Relaxed crystal structures

Ta6Fe7 (R-3m), relaxed in r2SCAN:
{"group": "R-3m", "cell": {"a": 4.891, "c": 26.875}, "sites": [["Ta", "6c", 0, 0, 0.1678], ["Ta", "6c", 0, 0, 0.3482], ["Ta", "6c", 0, 0, 0.452], ["Fe", "3a", 0, 0, 0], ["Fe", "18h", 0.1674, 0.8326, 0.9254]]}

Ta6Fe7 (R3m), relaxed in r2SCAN:
{"group": "R3m", "cell": {"a": 4.895, "c": 27.126}, "sites": [["Ta", "3a", 0, 0, 0], ["Ta", "3a", 0, 0, 0.1662], ["Ta", "3a", 0, 0, 0.8331], ["Ta", "3a", 0, 0, 0.3534], ["Ta", "3a", 0, 0, 0.65], ["Ta", "3a", 0, 0, 0.5434], ["Fe", "3a", 0, 0, 0.4529], ["Fe", "9b", 0.1692, 0.8308, 0.9218], ["Fe", "9b", 0.8312, 0.1688, 0.0788]]}

Fe8Ni (C2/m), relaxed in r2SCAN:
{"group": "C2/m", "cell": {"a": 12.1, "b": 4.025, "c": 4.744, "beta": 115.28}, "sites": [["Ni", "2a", 0, 0, 0], ["Fe", "4i", 0.3338, 0, 0.0017], ["Fe", "4i", 0.2227, 0, 0.3324], ["Fe", "4i", 0.5553, 0, 0.3342], ["Fe", "4i", 0.888, 0, 0.3301]]}

Fe5Ga3 (Fmm2), relaxed in r2SCAN:
{"group": "Fmm2", "cell": {"a": 5.211, "b": 8.497, "c": 9.204}, "sites": [["Fe", "4a", 0, 0, 0], ["Fe", "8b", 0.25, 0.25, 0.0941], ["Fe", "8d", 0.2368, 0, 0.2442], ["Ga", "4a", 0, 0, 0.5058], ["Ga", "8c", 0, 0.2433, 0.8376]]}
